Relaxed crystal structures

Th2HgPb5 (Pbam), relaxed in r2SCAN:
{"group": "Pbam", "cell": {"a": 6.854, "b": 13.699, "c": 4.866}, "sites": [["Th", "4g", 0.2303, 0.3713, 0], ["Hg", "2b", 0, 0, 0.5], ["Pb", "2d", 0, 0.5, 0.5], ["Pb", "4g", 0.2314, 0.1188, 0], ["Pb", "4h", 0.016, 0.7541, 0.5]]}

ThHg2 (P63/mmc), relaxed in r2SCAN:
{"group": "P6_3/mmc", "cell": {"a": 4.859, "c": 7.588}, "sites": [["Th", "2b", 0, 0, 0.25], ["Hg", "4f", "1/3", "2/3", 0.044]]}

Th2Hg (I4/mcm), relaxed in r2SCAN:
{"group": "I4/mcm", "cell": {"a": 7.778, "c": 5.876}, "sites": [["Th", "8h", 0.1538, 0.6538, 0], ["Hg", "4a", 0, 0, 0.25]]}

Th5Pb4 (P63/mcm), relaxed in r2SCAN:
{"group": "P6_3/mcm", "cell": {"a": 9.833, "c": 6.643}, "sites": [["Th", "4d", "1/3", "2/3", 0], ["Th", "6g", 0.2796, 0, 0.25], ["Pb", "2b", 0, 0, 0], ["Pb", "6g", 0.6192, 0, 0.25]]}

ThPb (I41/amd), relaxed in r2SCAN:
{"group": "I4_1/amd", "origin": 2, "cell": {"a": 4.682, "c": 11.233}, "sites": [["Th", "4a", 0, 0.75, 0.125], ["Pb", "4b", 0, 0.25, 0.375]]}

HgPb3 (P4/mmm), relaxed in r2SCAN:
{"group": "P4/mmm", "cell": {"a": 3.577, "c": 9.19}, "sites": [["Hg", "1a", 0, 0, 0], ["Pb", "1b", 0, 0, 0.5], ["Pb", "2h", 0.5, 0.5, 0.2383]]}

HgPb4 (R-3m), relaxed in r2SCAN:
{"group": "R-3m", "cell": {"a": 3.525, "c": 41.796}, "sites": [["Hg", "3a", 0, 0, 0], ["Pb", "6c", 0, 0, 0.2011], ["Pb", "6c", 0, 0, 0.3967]]}

HgPb26 (Fm-3m), relaxed in r2SCAN:
{"group": "Fm-3m", "cell": {"a": 14.948}, "sites": [["Hg", "4a", 0, 0, 0], ["Pb", "48h", 0, 0.1665, 0.1665], ["Pb", "24e", 0.3336, 0, 0], ["Pb", "32f", 0.3336, 0.3336, 0.3336]]}
